Relaxed structures from a DFT study of Mo(cyclo[C(CHCH3)CHCHCHCHCH]) adsorbed on Mo(111)

They can include metastable forms and reference structures, such as a clean host or a free molecule. Learned potentials proposed many of the starting structures, and made any amorphous part.

A slab (C8H9Mo85), relaxed in rev-vdW-DF2 with the first 42 atoms held:
102
Lattice="11.7814 0 0 -5.8907 10.203 0 0 0 27.5" pbc="T T F"
Mo 9.257 0.486 6
Mo 1.683 1.943 6
Mo 5.891 3.401 6
Mo -1.683 4.859 6
Mo 2.525 6.316 6
Mo 6.732 7.774 6
Mo -0.841 9.231 6
Mo 6.732 0.972 6.909
Mo -0.841 2.429 6.909
Mo 3.366 3.887 6.909
Mo 7.574 5.344 6.909
Mo 0 6.802 6.909
Mo 4.208 8.26 6.909
Mo -3.366 9.717 6.909
Mo 0 0 7.818
Mo 4.208 1.458 7.818
Mo 8.415 2.915 7.818
Mo 0.842 4.373 7.818
Mo 5.049 5.83 7.818
Mo -2.525 7.288 7.818
Mo 1.683 8.745 7.818
Mo 9.257 0.486 8.727
Mo 1.683 1.943 8.727
Mo 5.891 3.401 8.727
Mo -1.683 4.859 8.727
Mo 2.525 6.316 8.727
Mo 6.732 7.774 8.727
Mo -0.841 9.231 8.727
Mo 6.732 0.972 9.636
Mo -0.841 2.429 9.636
Mo 3.366 3.887 9.636
Mo 7.574 5.344 9.636
Mo 0 6.802 9.636
Mo 4.208 8.26 9.636
Mo -3.366 9.717 9.636
Mo 0 0 10.545
Mo 4.208 1.458 10.545
Mo 8.415 2.915 10.545
Mo 0.842 4.373 10.545
Mo 5.049 5.83 10.545
Mo -2.525 7.288 10.545
Mo 1.683 8.745 10.545
Mo 1.682 1.938 11.45
Mo 9.255 0.487 11.468
Mo 5.888 3.398 11.466
Mo -1.682 4.861 11.462
Mo 2.525 6.318 11.467
Mo 6.735 7.778 11.475
Mo -0.846 9.229 11.476
Mo 6.726 0.962 12.394
Mo -0.857 2.421 12.369
Mo 3.374 3.894 12.376
Mo 7.577 5.343 12.386
Mo -0.002 6.802 12.386
Mo 4.207 8.257 12.392
Mo -3.364 9.711 12.389
Mo 4.184 1.44 13.313
Mo 8.406 2.912 13.29
Mo 0.838 4.371 13.301
Mo 5.052 5.82 13.292
Mo -2.545 7.309 13.308
Mo 1.686 8.747 13.297
Mo -5.872 10.199 13.309
Mo 1.671 1.963 14.082
Mo -1.669 4.842 14.236
Mo 6.723 7.779 14.243
Mo -0.846 9.213 14.248
Mo 9.264 0.479 14.258
Mo 5.881 3.372 14.251
Mo 2.518 6.314 14.258
Mo 6.732 0.952 15.023
Mo -0.886 2.438 15.042
Mo 3.381 3.914 15.042
Mo 7.58 5.338 15.012
Mo -0.018 6.813 15.023
Mo 4.212 8.242 15.019
Mo -3.363 9.678 15.227
Mo 1.698 8.754 15.745
Mo 8.406 2.922 15.76
Mo 5.043 5.814 15.755
Mo -2.495 7.148 15.805
Mo -0.028 0.054 15.89
Mo 4.181 1.529 15.895
Mo 0.822 4.379 15.857
Mo 1.628 2.074 16.618
C -3.119 8.973 17.358
C -4.531 9.248 17.584
C -2.188 10.065 17.593
H -2.766 7.965 17.733
H 6.599 8.373 17.681
H -1.132 9.791 17.682
C 0.925 0.299 18.172
C 3.259 1.117 18.163
H -0.077 0.335 18.613
C 1.88 1.306 18.61
H 4.011 1.774 18.618
C 1.44 2.643 18.91
H -0.723 2.39 19.022
H 2.242 3.333 19.192
H -0.145 4.012 19.417
C 0.091 2.942 19.513
H 0.069 2.694 20.591

A slab (C8H9Mo85), relaxed in rev-vdW-DF2 with the first 42 atoms held:
102
Lattice="11.7814 0 0 -5.8907 10.203 0 0 0 27.5" pbc="T T F"
Mo 9.257 0.486 6
Mo 1.683 1.943 6
Mo 5.891 3.401 6
Mo -1.683 4.859 6
Mo 2.525 6.316 6
Mo 6.732 7.774 6
Mo -0.841 9.231 6
Mo 6.732 0.972 6.909
Mo -0.841 2.429 6.909
Mo 3.366 3.887 6.909
Mo 7.574 5.344 6.909
Mo 0 6.802 6.909
Mo 4.208 8.26 6.909
Mo -3.366 9.717 6.909
Mo 0 0 7.818
Mo 4.208 1.458 7.818
Mo 8.415 2.915 7.818
Mo 0.842 4.373 7.818
Mo 5.049 5.83 7.818
Mo -2.525 7.288 7.818
Mo 1.683 8.745 7.818
Mo 9.257 0.486 8.727
Mo 1.683 1.943 8.727
Mo 5.891 3.401 8.727
Mo -1.683 4.859 8.727
Mo 2.525 6.316 8.727
Mo 6.732 7.774 8.727
Mo -0.841 9.231 8.727
Mo 6.732 0.972 9.636
Mo -0.841 2.429 9.636
Mo 3.366 3.887 9.636
Mo 7.574 5.344 9.636
Mo 0 6.802 9.636
Mo 4.208 8.26 9.636
Mo -3.366 9.717 9.636
Mo 0 0 10.545
Mo 4.208 1.458 10.545
Mo 8.415 2.915 10.545
Mo 0.842 4.373 10.545
Mo 5.049 5.83 10.545
Mo -2.525 7.288 10.545
Mo 1.683 8.745 10.545
Mo 9.255 0.484 11.467
Mo 1.685 1.945 11.471
Mo 5.886 3.399 11.474
Mo -1.684 4.86 11.467
Mo 2.525 6.314 11.455
Mo 6.733 7.771 11.464
Mo -0.839 9.233 11.468
Mo 6.726 0.971 12.408
Mo -0.85 2.425 12.39
Mo 3.367 3.879 12.381
Mo 7.574 5.34 12.389
Mo -0.011 6.797 12.386
Mo 4.21 8.259 12.389
Mo -3.363 9.721 12.388
Mo 4.189 1.463 13.294
Mo 8.41 2.907 13.287
Mo 0.846 4.371 13.287
Mo 5.035 5.82 13.292
Mo -2.521 7.297 13.288
Mo 1.681 8.742 13.307
Mo 5.887 10.188 13.289
Mo 2.522 6.3 14.179
Mo 9.255 0.49 14.289
Mo 1.662 1.96 14.266
Mo 5.873 3.399 14.274
Mo -1.704 4.865 14.284
Mo 6.735 7.765 14.27
Mo -0.838 9.243 14.277
Mo 6.709 0.992 15.028
Mo -0.86 2.402 15.02
Mo 7.587 5.337 15.019
Mo -0.014 6.81 15.045
Mo 4.206 8.261 15.046
Mo -3.361 9.738 15.02
Mo 3.373 3.838 15.149
Mo 8.417 2.912 15.735
Mo -2.534 7.3 15.749
Mo 4.135 1.468 15.829
Mo 0.715 4.399 15.786
Mo 5.112 5.917 15.793
Mo 1.679 8.736 15.79
Mo 5.894 10.187 15.75
Mo 2.554 6.203 16.751
C 3.59 2.944 17.547
H 5.269 1.469 17.752
H 2.747 2.251 17.753
C 3.177 4.296 17.999
H 5.707 3.123 18.128
H 1.049 3.781 18.147
H 5.195 5.168 18.143
C 4.867 2.42 18.208
C 1.786 4.604 18.224
C 4.113 5.368 18.231
C 1.368 5.871 18.745
C 3.69 6.634 18.753
H 0.307 6.048 18.915
H 4.437 7.408 18.927
C 2.319 6.889 19.001
H 4.694 2.161 19.267
H 1.999 7.86 19.377

A slab (C8H9Mo85), relaxed in rev-vdW-DF2 with the first 42 atoms held:
102
Lattice="11.7814 0 0 -5.8907 10.203 0 0 0 27.5" pbc="T T F"
Mo 9.257 0.486 6
Mo 1.683 1.943 6
Mo 5.891 3.401 6
Mo -1.683 4.859 6
Mo 2.525 6.316 6
Mo 6.732 7.774 6
Mo -0.841 9.231 6
Mo 6.732 0.972 6.909
Mo -0.841 2.429 6.909
Mo 3.366 3.887 6.909
Mo 7.574 5.344 6.909
Mo 0 6.802 6.909
Mo 4.208 8.26 6.909
Mo -3.366 9.717 6.909
Mo 0 0 7.818
Mo 4.208 1.458 7.818
Mo 8.415 2.915 7.818
Mo 0.842 4.373 7.818
Mo 5.049 5.83 7.818
Mo -2.525 7.288 7.818
Mo 1.683 8.745 7.818
Mo 9.257 0.486 8.727
Mo 1.683 1.943 8.727
Mo 5.891 3.401 8.727
Mo -1.683 4.859 8.727
Mo 2.525 6.316 8.727
Mo 6.732 7.774 8.727
Mo -0.841 9.231 8.727
Mo 6.732 0.972 9.636
Mo -0.841 2.429 9.636
Mo 3.366 3.887 9.636
Mo 7.574 5.344 9.636
Mo 0 6.802 9.636
Mo 4.208 8.26 9.636
Mo -3.366 9.717 9.636
Mo 0 0 10.545
Mo 4.208 1.458 10.545
Mo 8.415 2.915 10.545
Mo 0.842 4.373 10.545
Mo 5.049 5.83 10.545
Mo -2.525 7.288 10.545
Mo 1.683 8.745 10.545
Mo 9.25 0.484 11.447
Mo 1.68 1.945 11.451
Mo 5.897 3.398 11.473
Mo -1.68 4.854 11.473
Mo 2.522 6.322 11.466
Mo 6.735 7.775 11.466
Mo -0.84 9.236 11.477
Mo 6.742 0.966 12.385
Mo -0.852 2.437 12.379
Mo 3.363 3.884 12.378
Mo 7.577 5.336 12.395
Mo -0.005 6.808 12.393
Mo 4.208 8.248 12.383
Mo -3.355 9.714 12.385
Mo 11.773 0 13.289
Mo 4.236 1.464 13.299
Mo 8.396 2.884 13.319
Mo 0.83 4.372 13.29
Mo 5.038 5.828 13.286
Mo -2.522 7.275 13.297
Mo 1.675 8.761 13.321
Mo 9.271 0.48 14.168
Mo 1.672 1.947 14.214
Mo 5.9 3.409 14.225
Mo -1.704 4.839 14.279
Mo 2.498 6.322 14.252
Mo 6.738 7.77 14.261
Mo -0.861 9.252 14.273
Mo 3.354 3.89 15.005
Mo 7.559 5.344 15.025
Mo -0.01 6.81 15.035
Mo 4.219 8.212 15.037
Mo -3.345 9.72 15.008
Mo -0.82 2.445 15.056
Mo 6.688 0.974 15.24
Mo 5.03 5.841 15.749
Mo -2.53 7.272 15.743
Mo 0.007 0.013 15.803
Mo 4.036 1.503 15.793
Mo 0.846 4.363 15.759
Mo 8.473 2.946 15.921
Mo 1.664 8.715 15.859
Mo 9.407 0.395 16.656
C 5.898 1.383 17.324
C 6.631 0.136 17.549
C 6.591 2.629 17.63
H 6.015 3.551 17.55
H 4.822 1.366 17.696
H 0.109 9.442 17.685
C 7.86 2.644 18.222
H 2.126 8.222 18.155
C 7.884 0.156 18.323
C 2.745 9.133 18.304
C 8.52 1.408 18.578
H 8.262 3.593 18.594
H 4.438 7.944 18.903
H 4.715 9.68 19.083
H 9.387 1.457 19.241
C 3.951 8.888 19.181
H 3.668 8.841 20.249

A slab (C8H9Mo85), relaxed in rev-vdW-DF2 with the first 42 atoms held:
102
Lattice="11.7814 0 0 -5.8907 10.203 0 0 0 27.5" pbc="T T F"
Mo 9.257 0.486 6
Mo 1.683 1.943 6
Mo 5.891 3.401 6
Mo -1.683 4.859 6
Mo 2.525 6.316 6
Mo 6.732 7.774 6
Mo -0.841 9.231 6
Mo 6.732 0.972 6.909
Mo -0.841 2.429 6.909
Mo 3.366 3.887 6.909
Mo 7.574 5.344 6.909
Mo 0 6.802 6.909
Mo 4.208 8.26 6.909
Mo -3.366 9.717 6.909
Mo 0 0 7.818
Mo 4.208 1.458 7.818
Mo 8.415 2.915 7.818
Mo 0.842 4.373 7.818
Mo 5.049 5.83 7.818
Mo -2.525 7.288 7.818
Mo 1.683 8.745 7.818
Mo 9.257 0.486 8.727
Mo 1.683 1.943 8.727
Mo 5.891 3.401 8.727
Mo -1.683 4.859 8.727
Mo 2.525 6.316 8.727
Mo 6.732 7.774 8.727
Mo -0.841 9.231 8.727
Mo 6.732 0.972 9.636
Mo -0.841 2.429 9.636
Mo 3.366 3.887 9.636
Mo 7.574 5.344 9.636
Mo 0 6.802 9.636
Mo 4.208 8.26 9.636
Mo -3.366 9.717 9.636
Mo 0 0 10.545
Mo 4.208 1.458 10.545
Mo 8.415 2.915 10.545
Mo 0.842 4.373 10.545
Mo 5.049 5.83 10.545
Mo -2.525 7.288 10.545
Mo 1.683 8.745 10.545
Mo 1.685 1.934 11.45
Mo 9.26 0.489 11.47
Mo 5.888 3.399 11.468
Mo -1.689 4.861 11.462
Mo 2.53 6.321 11.464
Mo 6.731 7.774 11.467
Mo -0.843 9.232 11.475
Mo 6.733 0.964 12.401
Mo -0.851 2.428 12.393
Mo 3.367 3.888 12.393
Mo 7.573 5.339 12.395
Mo 0.001 6.796 12.4
Mo 4.204 8.254 12.399
Mo -3.363 9.703 12.399
Mo 0.841 4.362 13.237
Mo 4.201 1.458 13.295
Mo 8.424 2.917 13.292
Mo 5.041 5.814 13.29
Mo -2.535 7.283 13.288
Mo 1.678 8.745 13.286
Mo 5.883 10.202 13.294
Mo 1.666 1.961 14.181
Mo 9.238 0.481 14.302
Mo 5.897 3.388 14.289
Mo -1.649 4.86 14.285
Mo 2.501 6.302 14.281
Mo 6.712 7.767 14.291
Mo -0.842 9.219 14.311
Mo 6.748 0.965 15.03
Mo 7.574 5.34 15.016
Mo -0.002 6.801 15.026
Mo 4.185 8.231 15.021
Mo -3.373 9.7 15.047
Mo -0.832 2.445 15.056
Mo 3.338 3.89 15.057
Mo 8.405 2.931 15.746
Mo 5.055 5.819 15.746
Mo -2.545 7.272 15.745
Mo 1.676 8.746 15.741
Mo 4.218 1.444 15.773
Mo 5.87 10.178 15.775
Mo 0.827 4.399 15.911
Mo 1.685 1.918 16.765
C 0.827 4.867 18.124
H 2.694 6.02 18.186
H -0.245 5.014 18.336
H 1.222 6.978 18.327
H -0.779 2.693 18.507
C 1.245 3.504 18.464
H 3.399 3.886 18.477
C 0.281 2.442 18.57
C 2.628 3.119 18.553
C 1.681 6.02 18.621
C 0.667 1.085 18.713
C 3.02 1.762 18.696
H -0.099 0.312 18.81
C 2.043 0.735 18.764
H 4.081 1.513 18.782
H -3.547 9.895 18.852
H 1.784 6.014 19.724

A slab (C8H9Mo85), relaxed in rev-vdW-DF2 with the first 42 atoms held:
102
Lattice="11.7814 0 0 -5.8907 10.203 0 0 0 27.5" pbc="T T F"
Mo 9.257 0.486 6
Mo 1.683 1.943 6
Mo 5.891 3.401 6
Mo -1.683 4.859 6
Mo 2.525 6.316 6
Mo 6.732 7.774 6
Mo -0.841 9.231 6
Mo 6.732 0.972 6.909
Mo -0.841 2.429 6.909
Mo 3.366 3.887 6.909
Mo 7.574 5.344 6.909
Mo 0 6.802 6.909
Mo 4.208 8.26 6.909
Mo -3.366 9.717 6.909
Mo 0 0 7.818
Mo 4.208 1.458 7.818
Mo 8.415 2.915 7.818
Mo 0.842 4.373 7.818
Mo 5.049 5.83 7.818
Mo -2.525 7.288 7.818
Mo 1.683 8.745 7.818
Mo 9.257 0.486 8.727
Mo 1.683 1.943 8.727
Mo 5.891 3.401 8.727
Mo -1.683 4.859 8.727
Mo 2.525 6.316 8.727
Mo 6.732 7.774 8.727
Mo -0.841 9.231 8.727
Mo 6.732 0.972 9.636
Mo -0.841 2.429 9.636
Mo 3.366 3.887 9.636
Mo 7.574 5.344 9.636
Mo 0 6.802 9.636
Mo 4.208 8.26 9.636
Mo -3.366 9.717 9.636
Mo 0 0 10.545
Mo 4.208 1.458 10.545
Mo 8.415 2.915 10.545
Mo 0.842 4.373 10.545
Mo 5.049 5.83 10.545
Mo -2.525 7.288 10.545
Mo 1.683 8.745 10.545
Mo -0.845 9.227 11.45
Mo 9.252 0.485 11.469
Mo 1.683 1.948 11.457
Mo 5.891 3.4 11.463
Mo -1.681 4.864 11.476
Mo 2.522 6.316 11.475
Mo 6.735 7.776 11.468
Mo 6.742 0.97 12.384
Mo -0.843 2.432 12.385
Mo 3.364 3.885 12.386
Mo 7.578 5.344 12.391
Mo 0 6.81 12.389
Mo 4.198 8.254 12.391
Mo -3.379 9.708 12.376
Mo 11.774 0.002 13.284
Mo 4.21 1.45 13.292
Mo 8.409 2.902 13.297
Mo 0.818 4.399 13.297
Mo 5.057 5.83 13.289
Mo -2.506 7.29 13.314
Mo 1.659 8.727 13.315
Mo 1.689 1.938 14.23
Mo 2.521 6.308 14.236
Mo -0.838 9.252 14.157
Mo 9.232 0.454 14.272
Mo 5.886 3.414 14.257
Mo -1.684 4.87 14.276
Mo 6.726 7.77 14.257
Mo -0.845 2.429 15.009
Mo 3.347 3.907 15.006
Mo 7.582 5.336 15.026
Mo 4.217 8.246 15.023
Mo -3.407 9.724 15.031
Mo 6.737 0.997 15.065
Mo 0.003 6.773 15.245
Mo -0.008 0.02 15.746
Mo 5.071 5.828 15.735
Mo 4.19 1.451 15.826
Mo 8.412 2.903 15.76
Mo 0.855 4.234 15.785
Mo -2.562 7.3 15.829
Mo 1.737 8.806 15.927
Mo -0.914 9.386 16.669
C 0.479 6.077 17.352
H 2.644 6.305 17.518
C -0.801 6.748 17.625
C 1.695 6.834 17.617
H 0.518 5.005 17.716
H -1.65 6.056 17.773
H -3.597 7.236 17.882
C 1.669 8.119 18.163
C -0.816 7.984 18.419
H 2.606 8.576 18.499
C 0.405 8.733 18.511
H -4.207 8.717 18.621
C -2.051 8.68 18.601
C -3.387 7.99 18.683
H 0.424 9.629 19.137
H -1.985 9.584 19.221
H -3.496 7.419 19.625
